Relaxed structures: Bi3Ba on amorphous Al2O3

The learned potential PET-MAD made the oxide and the electrode by melting and quenching. DFT then relaxed the atoms toward forces of 0.1 eV/Å.

A periodic stack of oxide and electrode (Al58Ba7Bi22O87), relaxed in r2SCAN:
174
Lattice="10.5 0 0 0 10.5 0 0 0 27.6888" pbc="T T T"
O 6.114 3.549 0.248
O 3.415 4.347 0.283
O 8.879 4.589 0.313
Al 2.668 6.057 0.274
O 3.972 1.425 0.49
O 6.158 6.026 0.487
Al 5.723 1.863 0.577
Al 2.797 2.73 0.736
O 1.686 9.97 0.735
Al 3.496 10.168 0.747
O 1.009 6.143 1.045
Al 1.034 8.138 1.023
Al 7.236 4.744 1.117
Al 5.587 7.695 1.142
O 9.711 8.297 1.263
Al 10.018 5.358 1.463
O 3.895 6.865 1.452
O 10.207 1.201 1.647
O 4.875 9.516 1.694
O 6.107 1.479 2.247
O 8.683 6.199 2.294
O 2.311 2.605 2.442
O 7.993 9.812 2.478
Al 0.516 2.447 2.603
O 0.145 4.173 2.59
O 6.532 7.696 2.627
Al 8.388 8.03 2.722
O 1.859 8.082 2.665
Al 6.23 10.21 2.719
O 7.232 4.147 2.772
Al 3.178 6.85 3.093
Al 9.233 0.513 3.17
O 2.59 5.225 3.516
Al 6.564 2.695 3.603
Al 7.967 5.529 3.847
Al 3.009 3.506 3.885
O 7.89 1.446 4.024
O 10.457 1.66 4.046
Al 0.978 8.508 4.109
O 4.681 2.936 4.197
Al 0.719 5.044 4.167
O 10.063 9.573 4.152
O 5.868 9.617 4.317
O 8.231 7.423 4.45
Al 6.039 7.702 4.42
O 4.139 7.48 4.469
O 9.44 4.931 4.696
O 6.311 5.864 4.651
O 0.785 6.821 4.708
O 1.493 3.559 5
O 7.016 3.334 5.336
O 1.967 9.186 5.39
Al 0.42 2.21 5.651
Al 7.873 1.74 5.819
Al 3.323 8.136 5.938
Al 4.813 2.431 5.996
Al 9.981 9.911 5.981
Al 6.346 4.81 6.067
Al 5.811 9.906 6.07
O 3.242 1.712 6.209
O 6.539 8.232 6.238
O 6.097 1.169 6.277
Al 8.123 7.427 6.282
O 0.739 0.632 6.409
O 9.38 2.806 6.405
Al 9.313 4.592 6.446
O 8.518 0.189 6.472
Al 0.713 6.95 6.535
Al 2.544 0.15 6.62
O 9.814 8.182 6.65
O 4.136 9.565 6.564
O 4.957 4.039 6.799
O 7.86 5.633 6.752
O 2.42 7.048 6.957
O 0.206 5.399 7.084
Ba 2.809 4.707 8.155
Ba 8.716 0.008 9.357
Bi 2.45 0.323 9.499
Bi 0.394 2.785 9.806
Bi 6.939 7.361 9.901
Bi 5.384 9.977 10.535
Bi 9.329 5.519 10.785
Bi 0.793 9.115 11.479
Bi 2.556 3.43 11.805
Bi 6.904 4.671 12.246
Ba 3.952 7.298 12.434
Bi 6.225 1.405 12.796
Bi 2.669 0.248 13.233
Bi 0.972 5.686 13.217
Ba 9.941 2.41 13.409
Ba 7.892 8.611 13.668
Bi 7.532 5.016 15.352
Bi 1.973 8.136 15.609
Bi 5.282 0.784 15.903
Bi 1.887 4.221 15.934
Bi 5.065 7.386 15.973
Bi 1.956 0.803 16.156
Bi 9.236 0.588 16.34
Bi 5 3.915 16.558
Bi 9.583 7.328 16.596
Bi 9.534 3.705 17.086
Bi 7.039 9.162 17.448
Ba 2.717 6.45 18.559
Ba 7.23 1.777 19.413
O 3.328 8.607 20.46
O 10.351 2.673 20.659
O 8.69 0.118 20.942
O 1.456 5.299 20.902
O 6.297 7.002 20.863
O 0.543 10.024 21.008
Al 10.135 1.055 21.184
O 6.064 3.512 21.185
Al 4.739 7.883 21.196
O 4.162 6.032 21.262
O 9.339 7.387 21.391
Al 2.037 9.273 21.442
Al 0.652 3.815 21.624
Al 5.764 5.209 21.582
Al 0.303 6.458 21.639
Al 9.372 9.233 21.864
Al 7.632 7.172 21.977
Al 3.019 5.001 22.109
O 1.481 7.675 22.138
O 2.225 3.392 22.333
O 5.067 9.137 22.45
O 6.792 1.023 22.507
Al 5.758 2.53 22.687
O 7.758 8.734 22.727
O 10.37 5.085 22.788
O 6.994 5.746 22.885
O 2.322 10.249 22.945
O 9.937 1.42 23.023
O 4.573 4.188 23.104
O 4.355 1.462 23.334
Al 6.619 9.923 23.348
Al 8.211 1.603 23.515
O 10.232 9.357 23.474
Al 3.987 10.003 23.635
Al 3.032 2.542 23.672
O 2.812 5.86 23.69
O 7.189 3.079 23.779
Al 2.004 7.4 23.776
Al 0.732 0.339 23.965
Al 7.089 4.737 24.35
O 1.624 1.799 24.491
Al 10.266 5.502 24.52
O 3.135 8.471 24.553
O 7.903 0.288 24.674
Al 4.038 5.017 24.723
O 0.517 7.094 24.672
O 5.469 9.847 24.764
O 8.623 5.118 25.134
Al 10.178 8.701 25.126
O 3.12 3.573 25.207
O 5.693 4.856 25.459
O 0.413 4.336 25.744
O 0.557 10.187 25.71
Al 1.543 2.97 25.791
O 8.965 2.384 26.09
O 9.009 8.02 26.142
Al 3.332 7.991 26.209
Al 8.123 0.926 26.294
Al 9.245 4.01 26.394
O 3.83 6.216 26.356
Al 5.805 9.75 26.488
O 6.465 0.835 27.02
O 4.145 9.338 26.971
Al 5.115 4.935 27.204
O 2.011 7.666 27.268
O 1.408 2.179 27.384
O 9.102 10.472 27.388
O 6.731 8.648 27.592
Al 8.573 8.787 27.599
Al 0.359 0.528 27.669

A periodic stack of oxide and electrode (Al58Ba7Bi22O87), relaxed in r2SCAN:
174
Lattice="10.5 0 0 0 10.5 0 0 0 27.5591" pbc="T T T"
O 4.835 2.637 0.164
O 10.474 7.662 0.195
O 6.158 0.152 0.321
O 7 4.348 0.329
O 4.212 5.584 0.269
Al 6.083 8.948 0.494
O 0.642 1.935 0.696
Al 5.332 4.274 0.667
Al 0.838 3.702 0.884
O 7.78 8.432 0.877
Al 2.655 5.559 1.129
Al 5.912 1.556 1.226
O 0.705 9.866 1.269
O 4.63 8.575 1.366
Al 8.15 3.861 1.516
O 2.403 3.921 1.799
O 9.909 4.237 1.768
O 7.581 2.139 1.87
O 1.953 6.909 1.981
Al 0.561 8.137 1.96
Al 0.962 0.879 2.137
O 5.029 4.272 2.447
O 9.522 7.28 2.635
O 4.892 1.673 2.682
Al 7.908 8.071 2.713
O 6.347 7.128 2.757
O 2.471 1.319 2.889
Al 3.525 3.045 2.911
O 7.875 4.945 2.864
Al 4.79 7.994 2.972
Al 8.295 1.046 3.07
O 7.718 9.867 3.138
O 10.077 1.044 3.205
Al 6.198 5.396 3.214
Al 9.615 5.555 3.261
Al 3.921 0.525 3.607
O 3.961 6.61 3.714
Al 2.154 6.842 3.805
O 1.197 8.439 3.787
O 0.779 5.664 4.027
O 4.44 9.394 4.045
O 2.976 3.575 4.576
O 7.8 7.911 4.708
O 8.163 1.369 4.83
O 6.273 5.349 4.941
Al 10.093 1.007 5.035
Al 7.776 9.662 4.962
O 9.085 5.446 5.08
O 3.928 1.208 5.2
Al 0.499 9.001 5.348
O 0.008 2.686 5.362
O 9.464 9.866 5.398
Al 7.587 6.413 5.547
O 1.218 0.162 5.616
O 2.453 6.584 5.627
Al 4.22 6.275 5.652
Al 1.573 3.419 5.776
Al 0.745 6.174 5.821
Al 4.891 9.369 5.915
O 6.437 10.278 5.902
Al 4.096 2.989 5.968
Al 9.466 3.999 6.077
O 5.125 7.671 6.115
O 5.761 2.675 6.327
Al 2.712 0.696 6.405
Al 7.177 1.615 6.42
O 0.111 7.667 6.397
O 4.496 4.734 6.535
Al 6.396 4.396 6.616
O 7.998 3.348 6.656
O 0.584 4.648 6.655
O 2.567 2.438 6.861
O 3.655 9.908 7.085
O 7.345 5.886 7.181
Ba 8.875 7.712 8.499
Bi 7.384 0.712 9.118
Bi 10.411 0.799 9.434
Ba 4.178 9.32 9.676
Bi 3.291 4.989 9.82
Bi 7.363 4.048 10.585
Bi 3.049 2.149 10.92
Bi 0.481 5.826 10.989
Bi 0.794 9.024 11.333
Bi 7.33 7.052 11.469
Bi 10.181 2.814 11.642
Bi 4.329 6.631 12.048
Bi 5.878 1.938 12.178
Ba 8.616 10.095 13.635
Bi 4.776 9.521 13.748
Bi 1.957 0.311 13.854
Ba 2.478 4.126 13.878
Bi 0.084 6.889 14.313
Ba 7.271 5.125 14.39
Bi 5.013 1.882 15.284
Bi 10.03 2.637 15.772
Bi 5.248 7.965 16.261
Bi 0.401 10.25 16.505
Bi 2.107 7.261 16.669
Bi 4.642 5.019 16.779
Bi 9.147 7.704 16.819
Bi 7.362 2.671 17.069
Ba 0.237 4.804 18.807
Ba 6.623 8.014 19.486
O 4.065 7.963 20.503
O 5.704 10.415 20.609
O 9.181 3.443 20.713
O 2.224 5.335 20.699
Al 2.764 6.948 21.083
O 1.22 7.862 21.145
O 1.144 2.635 21.244
O 6.318 2.991 21.225
Al 4.348 9.518 21.241
O 2.786 10.439 21.233
Al 7.757 4.123 21.332
Al 9.226 6.952 21.29
O 7.549 5.951 21.356
O 0.037 0.291 21.459
Al 6.511 1.192 21.473
O 8.526 8.596 21.533
Al 1.267 9.537 21.54
Al 9.919 2.13 21.642
O 8.238 1.111 21.748
O 3.529 2.856 21.727
Al 2.115 4.034 21.777
Al 2.386 1.514 21.887
Al 4.986 3.653 22.193
O 4.988 5.374 22.196
Al 9.027 10.098 22.197
Al 6.538 5.826 22.831
O 2.792 6.998 22.937
O 4.714 9.069 22.913
O 9.9 6.709 23.017
O 5.787 1.045 23.111
O 7.517 4.277 23.19
Al 1.075 7.413 23.285
O 1.123 9.178 23.285
O 10.059 2.762 23.397
O 1.866 1.23 23.556
O 2.037 4.141 23.574
Al 4.224 7.532 23.848
O 9.381 10.367 23.947
O 4.956 3.54 24.048
O 6.141 7.089 23.975
Al 8.693 3.453 24.297
Al 5.165 10.163 24.275
Al 0.669 0.02 24.376
Al 5.939 2.148 24.484
Al 1.208 2.672 24.451
Al 3.464 4.381 24.67
Al 9.588 6.338 24.752
O 7.669 2.056 24.989
O 6.851 9.726 24.955
O 3.966 6.053 25.117
O 0.776 6.829 25.056
O 4.027 8.91 25.186
Al 8.294 0.327 25.268
O 9.285 4.737 25.272
Al 6.909 7.976 25.271
O 4.838 1.099 25.378
O 0.39 1.515 25.568
O 2.759 3.092 25.725
O 8.575 7.581 25.68
O 1.107 9.619 25.877
Al 2.767 9.36 26.382
Al 3.719 1.808 26.552
Al 4.289 6.917 26.653
O 5.863 7.737 26.681
O 9.193 10.268 26.733
Al 1.14 6.826 26.753
O 2.701 7.661 26.999
Al 0.552 0.464 27.054
O 2.786 0.459 27.132
Al 9.056 8.532 27.207
O 1.366 5.191 27.472

A periodic stack of oxide and electrode (Al58Ba7Bi22O87), relaxed in r2SCAN:
174
Lattice="10.5 0 0 0 10.5 0 0 0 27.789" pbc="T T T"
O 8.053 10.001 0.118
O 4.667 3.138 0.229
Al 3.758 1.617 0.291
O 5.737 7.872 0.437
Al 9.327 5.675 0.522
Al 2.111 5.873 0.46
O 5.123 0.299 0.623
Al 4.488 9.153 0.701
Al 6.283 3.55 0.819
O 8.706 3.974 0.812
Al 9.879 9.982 0.836
Al 6.837 0.371 1.04
O 0.471 5.408 0.99
O 9.882 1.206 1.149
O 7.19 2.071 1.094
O 8.249 6.817 1.101
O 1.252 9.96 1.057
O 2.296 7.475 1.244
Al 1.261 1.235 1.601
Al 6.642 6.781 1.603
O 5.834 5.136 1.688
Al 8.912 2.491 1.921
O 2.626 4.897 2.045
O 3.1 1.673 2.111
O 9.539 9.075 2.292
O 4.048 9.24 2.436
O 0.367 2.907 2.579
Al 0.916 4.604 2.555
Al 4.265 5.103 2.614
O 6.839 10.066 2.69
Al 2.91 7.912 2.825
O 4.236 6.748 3.281
O 6.905 7.474 3.264
Al 8.081 8.862 3.267
O 0.895 0.529 3.408
O 8.112 2.375 3.471
Al 3.716 2.335 3.621
Al 0.241 9.407 3.584
Al 5.224 10.048 3.557
O 4.6 3.915 3.874
O 0.164 5.236 3.933
O 1.581 8.266 3.914
O 5.139 1.271 4.045
Al 0.704 2.089 4.183
Al 5.53 7.291 4.411
Al 6.889 1.861 4.581
O 2.269 2.904 4.553
O 9.245 9.075 4.639
O 5.206 8.919 4.888
O 5.869 5.973 5.532
O 2.479 6.098 5.488
O 10.239 1.852 5.565
Al 5.183 4.297 5.604
Al 10.222 5.419 5.581
O 7.427 0.581 5.656
Al 1.668 7.622 5.668
O 6.534 3.174 5.772
Al 2.373 4.378 5.779
O 10.464 7.134 6.05
O 8.58 5.042 6.079
Al 9.29 8.449 6.329
Al 8.975 0.9 6.351
O 0.744 4.217 6.491
O 1.904 9.114 6.5
O 3.834 3.919 6.607
Al 7.282 6.148 6.685
O 7.712 7.811 6.728
Al 7.753 3.684 7.007
O 9.802 9.99 7.102
Al 0.159 2.709 7.306
O 8.821 2.369 7.424
Ba 5.613 9.656 7.483
O 1.37 1.484 7.593
Al 1.135 10.226 7.601
O 6.885 4.936 7.908
Ba 3.206 2.986 9.242
Bi 0.741 6.416 9.353
Bi 3.929 7.594 10.039
Bi 10.336 3.674 10.125
Bi 2.088 9.987 10.155
Bi 6.782 1.59 10.334
Ba 7.239 5.5 10.48
Bi 6.837 9.081 10.848
Bi 10.441 8.007 11.707
Bi 5.234 3.18 12.568
Bi 1.563 2.883 12.969
Ba 4.156 10.284 12.98
Bi 8.698 3.192 13.154
Bi 2.415 7.285 13.576
Bi 5.822 6.764 13.814
Bi 9.066 6.178 14.008
Ba 8.635 10.111 13.969
Bi 1.767 4.966 15.371
Bi 5.54 1.898 15.629
Bi 2.279 1.52 15.847
Bi 9.564 2.16 16.095
Bi 4.783 5.102 16.12
Bi 2.258 8.847 16.215
Bi 5.507 8.613 16.311
Bi 9.424 8.579 17.075
Ba 8.065 5.265 17.3
Bi 7.523 0.479 17.636
Ba 0.737 0.655 19.251
O 9.315 5.896 19.578
Al 9.523 7.645 19.762
O 10.484 2.925 20.318
O 0.441 8.506 20.402
Al 10.207 4.677 20.466
O 4.279 4.042 20.736
O 1.207 5.415 20.788
O 8.408 8.237 21.115
O 8.999 0.77 21.219
O 2.579 1.29 21.185
Al 3.324 2.862 21.533
O 6.601 6.129 21.457
Al 9.454 2.385 21.635
Al 5.127 5.174 21.694
O 8.877 4.123 21.756
Al 1.187 8.496 21.944
Al 8.939 9.731 21.975
Al 2.208 5.603 22.115
O 2.864 9.153 22.11
O 3.859 6.307 22.251
Al 3.459 0.373 22.415
Al 7.18 7.677 22.35
Al 7.608 5.046 22.477
O 4.368 1.987 22.721
O 2.431 3.904 22.733
O 6.16 4.108 22.933
O 5.596 8.266 22.947
O 0.038 9.541 22.855
O 1.449 7.037 22.955
Al 3.867 7.933 23.045
O 7.665 9.45 23.189
O 9.67 2.208 23.447
O 8.001 6.429 23.531
Al 5.554 2.668 23.826
O 4.337 10.305 23.854
Al 6.077 9.773 23.96
O 6.759 1.403 24.27
Al 2.813 3.835 24.45
O 10.349 5.174 24.465
Al 8.49 1.428 24.623
Al 10.364 3.414 24.606
Al 0.117 9.525 24.616
Al 1.057 6.534 24.697
O 2.55 5.525 24.759
O 3.371 8.049 24.764
O 10.246 7.772 24.881
O 1.498 2.802 25.11
O 4.462 3.53 25.054
Al 8.929 6.53 25.057
O 1.534 10.296 25.316
O 9.155 10.385 25.265
Al 3.792 9.75 25.545
O 9.052 2.772 25.733
O 5.656 9.254 25.675
O 5.191 6.282 25.924
Al 3.387 6.638 25.911
O 7.817 7.731 25.966
Al 1.953 1.34 26.096
O 3.671 0.956 26.279
Al 6.111 7.695 26.399
Al 8.686 9.15 26.507
Al 4.868 4.452 26.585
O 9.021 5.487 26.558
O 1.658 6.993 26.618
Al 8.324 3.896 26.825
O 6.616 4.121 26.923
O 3.427 5.319 27.24
O 3.326 8.979 27.187
O 10.26 8.86 27.27
Al 1.579 8.585 27.686
O 1.896 1.849 27.778
